Relaxed surfaces of Ca5Ir3O12 (P-62m)

Miller indices refer to the conventional cell with roughly a = 9.3 Å, c = 3.2 Å. A slab's termination, or an adsorbate's site, needn't be the most stable one. Unless it was free, the lattice is the bulk crystal's, which may come from another functional.

A (0001) slab (20 Ca, 12 Ir and 48 O atoms, net moment 8.5 μB), relaxed in r2SCAN with the first 31 atoms held:
80
Lattice="9.3926 0 0 -4.6963 8.1342 0 0 0 27.8401" pbc="T T F"
Ca 2.677 0 12.318
O 5.054 0 12.318
O 7.531 0 12.318
O 0.931 1.613 12.318
Ca -1.338 2.318 12.318
Ca 4.696 2.711 12.318
O 2.169 3.758 12.318
O -2.527 4.377 12.318
Ca 0 5.423 12.318
Ca 3.358 5.816 12.318
O -3.765 6.522 12.318
Ir 6.277 0 13.92
O 3.215 1.674 13.92
O 6.335 1.947 13.92
Ir 1.558 2.698 13.92
O -0.158 3.621 13.92
O 4.539 4.513 13.92
Ir -3.139 5.436 13.92
O 1.639 6.187 13.92
O -1.481 6.46 13.92
Ca 2.677 0 15.523
O 5.054 0 15.523
O 7.531 0 15.523
O 0.931 1.613 15.523
Ca -1.338 2.318 15.523
Ca 4.696 2.711 15.523
O 2.169 3.758 15.523
O -2.527 4.377 15.523
Ca 0 5.423 15.523
Ca 3.358 5.816 15.523
O -3.765 6.522 15.523
O 6.157 1.864 7.539
O 1.457 6.272 7.54
Ir 5.986 0.001 7.605
Ca 8.004 2.232 9.087
Ca 3.305 5.901 9.086
Ca 2.406 0.001 9.192
O 4.869 0.001 9.203
O 7.514 -0.001 9.247
Ca 4.753 2.7 9.244
Ca 0.054 5.437 9.242
O 2.262 3.798 9.302
O -2.435 4.335 9.302
O 0.794 1.533 9.388
O 5.49 6.602 9.389
O 3.22 1.63 10.685
O 6.327 1.98 10.72
Ir 1.564 2.723 10.678
O -0.171 3.645 10.702
O 4.526 4.49 10.703
Ir 6.26 5.411 10.677
O 1.63 6.155 10.72
O -1.478 6.506 10.685
Ir 6.253 0 10.759
O 3.219 1.706 17.122
Ir 1.555 2.69 17.084
O -0.171 3.604 17.137
O 4.525 4.53 17.138
Ir -3.142 5.444 17.083
O -1.476 6.428 17.123
Ir 6.273 0 17.169
O 6.344 1.963 17.161
O 1.645 6.171 17.163
O 2.993 8.132 18.425
O 4.988 0.004 18.498
O 0.934 1.534 18.552
O 2.18 3.839 18.635
O 6.878 4.293 18.634
O -3.762 6.598 18.553
Ca -0.086 5.381 18.749
Ca -1.233 2.223 18.78
Ca 4.612 2.751 18.752
Ca 3.461 5.908 18.782
Ca 2.695 0.001 18.916
Ir 1.64 2.82 20.24
Ir -3.054 5.313 20.235
O 3.181 1.792 20.333
O -0.068 3.567 20.298
O 4.631 4.568 20.3
O -1.517 6.344 20.337

A (11-21) slab (20 Ca, 12 Ir and 48 O atoms, net moment 6.8 μB), relaxed in r2SCAN with the first 34 atoms held:
80
Lattice="9.9244 0 0 -3.4096 9.3203 0 0 0 25.8951" pbc="T T F"
Ca 4.603 2.54 10.827
Ca 0.803 5.196 10.827
Ir 8.529 2.712 11.136
Ir 4.062 5.811 11.149
Ir -0.383 8.941 11.136
O 5.63 4.656 11.182
O 2.439 6.887 11.182
Ca 7.55 6.068 11.582
Ca 3.105 9.175 11.582
O 5.158 7.38 11.783
O 8.583 1.004 12.07
O 2.951 1.407 12.107
O 0.308 3.255 12.107
O -2.006 8.406 12.07
O 5.63 1.734 12.817
O 7.888 3.646 12.805
O -0.306 5.883 12.817
O 0.714 8.66 12.805
Ca 0.803 1.149 13.09
O 3.986 5.703 13.179
Ca 5.638 4.02 13.475
Ca 1.839 6.676 13.475
Ir 4.062 1.102 13.783
Ir -0.361 4.193 13.783
O 6.665 6.137 13.829
Ir 5.097 7.292 13.797
O 3.474 8.368 13.829
Ca 7.55 1.336 14.229
Ca -1.34 7.549 14.229
O 6.193 8.86 14.43
O 2.439 0.566 14.718
O -0.306 2.485 14.718
O 3.986 2.888 14.754
O 1.343 4.736 14.754
O 5.903 0.489 7.577
O 2.005 2.869 7.596
O 7.396 2.894 7.647
O -1.573 5.714 7.575
O 0.175 7.945 7.643
Ca 3.595 0.927 8.008
Ca -0.368 3.696 8.009
Ir 7.239 1.277 8.553
O 4.463 3.065 8.621
Ir 2.871 4.108 8.642
O 1.343 5.242 8.625
Ir -1.288 7.239 8.55
Ca 6.335 4.735 8.762
Ca 2.265 7.579 8.762
O 4.031 5.768 9.113
O 9.13 1.807 9.441
O -1.439 9.196 9.441
O 6.978 6.844 9.472
O 4.03 8.902 9.471
O 4.56 0.225 10.16
O -1.356 4.359 10.16
Ca 6.22 8.898 10.206
O 6.854 2.133 10.265
O -0.349 7.171 10.262
O 2.956 4.229 10.628
O 6.751 3.298 15.533
O 0.778 7.472 15.535
O 5.111 0.895 15.554
O -0.916 5.107 15.555
Ca 1.848 2.643 15.729
O 5.044 7.216 15.838
Ca 6.729 5.613 16.173
Ca 2.958 8.248 16.174
Ir 5.055 2.762 16.412
Ir 0.857 5.695 16.412
Ir 6.222 8.902 16.356
O 7.991 0.613 16.472
O -2.17 7.713 16.474
Ca 8.831 2.791 16.783
Ca -0.416 9.253 16.784
O 0.688 0.981 17.099
O 3.399 2.215 17.385
O 0.913 3.953 17.386
O 5.271 4.218 17.586
O 2.153 6.398 17.584
Ca 3.027 4.329 18.163

A (21-31) slab (25 Ca, 15 Ir and 60 O atoms, net moment 8.1 μB), relaxed in r2SCAN with the first 40 atoms held:
100
Lattice="9.9244 0 0 -2.3746 11.1207 0 0 0 27.5064" pbc="T T F"
Ir 5.097 4.923 11.806
O 4.139 0.284 11.947
O 2.378 8.684 11.883
Ca 8.585 5.256 12.183
O 8.431 0.196 12.343
O 7.918 2.939 12.339
O 5.021 6.889 12.323
Ca 6.283 1.211 12.398
O 0.729 6.488 12.384
O 0.034 9.229 12.468
Ir -0.383 1.886 12.564
O 0.714 3.56 12.806
O 3.474 4.625 12.841
O 1.186 0.772 12.87
Ca 3.105 2.239 12.923
O 7.7 7.375 12.935
Ca 7.708 9.753 13.03
Ca 2.874 6.873 13.34
Ir 1.709 9.994 13.289
O 6.193 5.047 13.493
Ir 6.132 6.991 14.025
O 3.413 10.752 14.102
O 5.174 2.353 14.166
Ca -0.305 7.325 14.402
O 6.056 8.957 14.542
O -0.458 2.264 14.561
Ca 7.318 3.28 14.616
O -0.971 5.007 14.558
O 1.764 8.557 14.603
O 3.443 0.177 14.687
Ir 0.652 3.954 14.783
O 1.749 5.629 15.025
O 2.221 2.84 15.089
Ca 4.14 4.307 15.141
O 4.509 6.694 15.059
Ca 1.194 0.7 15.249
O -1.189 9.444 15.154
Ir 5.119 0.941 15.507
Ca 3.909 8.941 15.559
O 7.228 7.116 15.712
O -0.295 7.246 7.565
O 4.114 7.182 7.622
Ca 6.239 0.798 7.966
Ca 1.893 7.879 7.975
O 3.28 9.731 7.999
O 8.055 4.914 8.094
Ir 4.93 8.687 8.334
O 6.016 10.448 8.376
O 5.773 3.048 8.505
Ca 5.736 5.45 8.468
O 6.535 7.62 8.609
Ca -1.538 8.874 8.593
Ir -0.536 5.89 8.887
O 4.135 0.966 8.976
O 0.632 9.328 9.64
Ir 4.239 2.701 9.663
O 1.318 6.6 9.699
Ca 7.719 3.159 9.968
O 6.843 0.867 10.127
O 4.073 4.745 10.053
O -0.376 4.508 10.208
O 4.981 9.285 10.214
Ca 2.737 10.206 10.208
O -0.998 7.191 10.271
Ir 6.112 10.925 10.365
O 9.593 1.474 10.569
O 2.606 2.469 10.62
O 7.708 9.803 10.616
Ca 2.011 0.211 10.718
O 6.671 5.271 10.695
Ca 6.597 7.63 10.885
Ca 1.797 4.655 10.961
Ir 0.681 7.935 11.081
O 5.204 3.011 11.308
O 6.824 1.659 16.292
Ir 7.154 9.065 16.258
O 6.258 4.519 16.414
O 0.185 7.127 16.741
Ca 0.688 9.488 16.709
O 6.989 11.013 16.705
O 0.625 4.352 16.779
O 2.823 10.608 16.779
O 4.617 2.358 16.877
Ca 8.48 5.463 16.873
Ir 1.804 6.121 16.885
Ca 5.054 6.504 17.25
O 5.508 8.772 17.249
O 2.144 0.501 17.309
O 3.315 4.978 17.28
O 2.817 7.602 17.335
Ca 2.402 2.829 17.548
Ir 6.384 3.013 17.651
O -1.611 9.392 17.867
Ca 4.847 10.949 17.897
Ir 0.528 0.236 18.304
O 7.643 4.086 18.597
O 6.589 1.719 19.018
O 0.864 1.938 19.103
O 8.921 0.127 19.399
Ca 8.658 2.365 19.693

A (20-21) slab (25 Ca, 15 Ir and 60 O atoms, net moment 9.2 μB), relaxed in r2SCAN with the first 41 atoms held:
100
Lattice="9.3926 0 0 4.6963 10.3564 0 0 0 28.9878" pbc="T T F"
Ir 6.254 0.689 12.08
O 2.169 3 12.299
O 3.215 5.628 12.269
O 6.335 5.414 12.438
O 1.639 0.1 12.545
O 5.054 7.935 12.491
O 7.531 7.935 12.491
Ca 12.069 7.935 12.491
O 6.866 2.514 12.683
O 12.607 10.242 12.714
Ir 10.95 4.824 12.902
Ca 9.393 1.692 13.33
O 9.235 4.099 13.474
O 10.324 6.668 13.489
Ca 3.358 1.383 13.574
Ir 6.277 8.927 13.75
Ca 8.054 6.114 13.926
O 5.627 0.829 14.01
O 4.539 3.398 14.026
Ca 4.696 5.805 14.169
Ir 6.254 2.673 14.597
O 11.562 4.984 14.817
O 12.607 7.612 14.786
O 6.335 7.398 14.955
O 5.054 9.919 15.008
O 7.531 9.919 15.008
Ca 12.069 9.919 15.008
O 1.639 2.083 15.062
O 7.911 1.869 15.231
O 6.866 4.497 15.2
Ir 10.95 6.808 15.42
Ca 9.393 3.676 15.848
O 9.235 6.082 15.991
O 10.324 8.652 16.007
Ca 3.358 3.367 16.091
Ir 1.581 0.554 16.267
Ca 8.054 8.098 16.443
O 5.627 2.813 16.528
O 4.539 5.382 16.543
Ca 4.696 7.789 16.687
Ir 6.254 4.657 17.115
O 5.67 4.939 7.097
Ca 8.138 7.614 8.653
Ir 5.969 5.002 8.781
O 10.405 7.289 8.785
O 9.109 9.641 9.035
Ca 4.691 1.64 9.282
O 2.22 1.122 9.665
O 6.337 3.415 9.712
Ir 10.787 8.882 9.715
O 3.29 3.574 9.79
Ca 12.004 5.861 9.866
O 7.407 5.867 9.967
O 4.99 6.025 10.013
O 6.427 8.463 9.959
O 6.736 0.418 10.125
O 12.487 8.171 10.26
Ir 1.699 2.703 10.456
Ca 4.624 9.98 10.698
O 9.387 2.002 10.951
O 10.354 4.635 10.962
Ca 7.956 9.771 11.061
Ca 8.091 3.957 11.246
Ir 6.255 6.982 11.238
O 4.507 1.433 11.518
O 10.27 9.244 11.568
Ca 4.727 3.818 11.704
O 11.536 6.945 17.388
O 12.618 9.589 17.351
O 2.825 1.571 17.504
Ca 7.392 1.575 17.508
O 11.067 4.131 17.535
O 6.32 9.374 17.486
O 9.767 1.562 17.551
O 6.906 6.439 17.69
O 7.915 3.848 17.758
Ir 10.943 8.791 17.936
Ca 9.36 5.624 18.28
O 5.596 0.244 18.447
O 9.186 8.056 18.489
Ca 3.498 5.408 18.644
Ir 1.585 2.615 18.795
Ca 7.984 10.155 18.885
O 4.675 7.423 19.049
O 5.736 4.846 19.078
Ca 4.722 9.87 19.284
Ir 6.409 6.771 19.533
O 3.078 3.428 19.714
O 7.846 1.246 19.75
O 9.746 3.553 19.79
O 11.328 8.988 19.92
O 1.742 1.073 20.004
Ca 7.463 3.595 20.129
Ir 6.134 0.586 20.309
O 8.058 5.966 20.257
O 6.864 8.414 20.293
Ca 9.116 8.021 20.733
O 9.068 10.266 20.955
Ca 3.512 1.948 21.252
O 5.835 2.158 21.282

A (30-31) slab (25 Ca, 15 Ir and 60 O atoms, net moment 10.4 μB), relaxed in r2SCAN with the first 44 atoms held:
100
Lattice="9.3926 0 0 4.6963 12.5942 0 0 0 27.5913" pbc="T T F"
O 3.215 7.483 11.593
Ca 3.358 1.137 11.65
O 4.539 3.202 11.69
O 6.335 7.306 11.801
O 2.169 4.914 12.148
O 5.627 0.682 12.189
Ir 6.254 2.606 12.395
Ir 10.95 6.822 12.374
Ir 6.277 11.011 12.385
O 6.866 4.514 12.621
O 10.324 8.746 12.581
O 1.639 2.121 12.968
O 9.235 6.225 13.079
Ca 8.054 8.29 13.119
O 7.911 1.945 13.177
Ca 9.393 3.838 13.42
Ca 4.696 8.036 13.42
O 5.054 12.234 13.42
O 7.531 12.234 13.42
Ca 12.069 12.234 13.42
Ca 3.358 3.584 13.72
O 12.607 9.93 13.663
O 4.539 5.649 13.76
O 6.335 9.753 13.871
O 11.562 7.361 14.218
O 5.627 3.128 14.259
Ir 10.95 9.268 14.444
Ir 1.581 0.864 14.455
Ir 6.254 5.053 14.465
O 6.866 6.961 14.691
O 10.324 11.193 14.651
O 11.032 4.568 15.038
O 9.235 8.672 15.149
O 7.911 4.392 15.247
Ca 8.054 10.737 15.189
O 2.834 2.087 15.49
Ca 7.373 2.087 15.49
O 9.75 2.087 15.49
Ca 9.393 6.285 15.49
Ca 4.696 10.483 15.49
O 12.607 12.376 15.733
Ca 3.358 6.031 15.79
O 4.539 8.096 15.83
O 6.335 12.2 15.941
Ca 8.227 8.625 7.743
O 9.17 10.661 7.726
O 10.542 8.416 7.775
Ir 10.833 10.153 8.451
O 11.682 12.007 8.601
O 6.479 9.839 8.761
Ca 2.749 7.211 9.177
O 12.478 9.479 9.178
Ca 4.48 2.909 9.433
Ca 4.605 11.119 9.42
O 5.066 7.42 9.472
O 3.395 4.944 9.559
O 7.794 7.52 9.554
Ca 8.073 11.262 9.643
O 4.494 0.697 9.679
O 2.221 2.535 9.956
O 10.328 10.857 10.217
Ir 6.259 0.167 10.319
Ir 6.298 8.522 10.27
Ir 1.718 4.274 10.395
O 6.795 2.107 10.493
O 10.428 6.252 10.492
O 6.288 12.279 10.823
O 9.371 3.744 11.02
Ca 8.197 5.787 11.01
O 12.633 12.116 11.121
O 5.055 9.78 11.316
Ca 9.367 1.41 11.37
Ca 4.655 5.669 11.422
Ca 12.044 9.73 11.426
O 7.525 9.786 11.355
O 5.642 5.598 16.311
O 11.525 9.811 16.319
Ir 6.296 7.629 16.41
Ir 1.564 3.259 16.545
Ir 10.927 11.71 16.524
O 5.583 1.017 16.638
O 6.746 9.377 16.796
Ca 3.349 0.57 17.226
O 7.934 6.97 17.246
O 9.195 11.114 17.175
O 11.047 7.017 17.258
Ca 9.463 8.84 17.409
Ca 9.237 0.752 17.497
O 9.688 4.443 17.558
O 2.71 4.589 17.559
O 7.747 2.426 17.702
Ca 7.283 4.7 17.671
O 1.741 2.002 18.101
O 11.663 12.484 18.242
Ir 6.078 1.723 18.396
Ir 10.67 5.703 18.537
O 5.713 3.483 19.003
O 4.42 1.205 19.135
Ca 3.444 3.216 19.205
O 10.367 6.152 20.161

A (30-31) slab (25 Ca, 15 Ir and 60 O atoms, net moment 8.4 μB), relaxed in r2SCAN with the first 43 atoms held:
100
Lattice="9.3926 0 0 4.6963 12.5942 0 0 0 26.273" pbc="T T F"
Ir 6.254 2.606 11.077
Ir 10.95 6.822 11.056
Ir 6.277 11.011 11.066
O 6.866 4.514 11.303
O 10.324 8.746 11.263
O 1.639 2.121 11.65
O 9.235 6.225 11.761
Ca 8.054 8.29 11.801
O 7.911 1.945 11.858
Ca 9.393 3.838 12.102
Ca 4.696 8.036 12.102
O 5.054 12.234 12.102
O 7.531 12.234 12.102
Ca 12.069 12.234 12.102
O 12.607 9.93 12.345
Ca 3.358 3.584 12.402
O 4.539 5.649 12.442
O 6.335 9.753 12.553
O 5.627 3.128 12.94
O 11.562 7.361 12.9
Ir 1.581 0.864 13.137
Ir 6.254 5.053 13.147
Ir 10.95 9.268 13.126
O 10.324 11.193 13.333
O 6.866 6.961 13.373
O 11.032 4.568 13.72
O 9.235 8.672 13.831
O 7.911 4.392 13.928
Ca 8.054 10.737 13.871
O 2.834 2.087 14.172
Ca 7.373 2.087 14.172
O 9.75 2.087 14.172
Ca 9.393 6.285 14.172
Ca 4.696 10.483 14.172
O 12.607 12.376 14.415
Ca 3.358 6.031 14.472
O 4.539 8.096 14.512
O 6.335 12.2 14.623
O 5.627 5.575 15.01
O 11.562 9.807 14.97
Ir 1.581 3.31 15.207
Ir 6.254 7.5 15.217
Ir 10.95 11.715 15.196
O 6.659 9.449 7.567
Ca 4.367 2.796 8.143
O 6.306 6.766 8.241
O 3.31 4.81 8.332
Ca 8.111 11.037 8.28
O 4.366 0.55 8.404
O 10.475 10.881 8.563
O 2.102 2.487 8.731
Ir 6.359 8.404 9.048
Ir 1.678 4.297 9.122
Ir 6.091 0.008 9.184
O 6.666 1.991 9.188
O 10.298 6.216 9.267
O 6.378 12.206 9.594
O 9.331 3.723 9.72
Ca 8.08 5.715 9.697
Ca 9.357 1.346 9.907
Ca 12.151 9.703 9.879
O 12.505 12.07 9.852
Ca 4.661 5.673 10.037
O 5.135 9.65 10.079
O 7.545 9.784 10.081
Ca 3.268 1.093 10.377
O 4.513 3.224 10.371
O 3.216 7.456 10.355
O 6.371 7.271 10.66
O 5.58 0.738 10.935
O 2.174 4.945 10.881
O 5.591 0.987 15.352
O 6.9 9.341 15.433
Ca 3.285 0.645 15.891
O 9.189 11.111 15.879
O 11.122 7.045 15.969
O 9.81 4.646 16.137
O 7.924 6.826 16.067
Ca 9.372 8.745 16.111
O 2.87 4.51 16.172
Ca 9.365 0.4 16.31
Ca 7.452 4.508 16.25
O 7.861 2.214 16.397
Ca 3.515 8.644 16.484
O 4.615 10.622 16.514
O 1.694 2.11 16.693
Ir 6.136 1.694 17.107
O 5.671 8.086 17.135
O 11.346 12.296 17.098
Ir 6.377 10.096 17.168
Ir 10.947 5.685 17.406
O 6.847 11.833 17.575
O 5.881 3.435 17.743
O 4.384 1.159 17.888
Ca 3.551 3.261 17.89
O 8.157 9.452 17.998
Ca 9.14 11.52 18.1
O 9.622 6.706 18.196
Ca 7.533 7.398 18.262
O 2.636 5.199 18.715
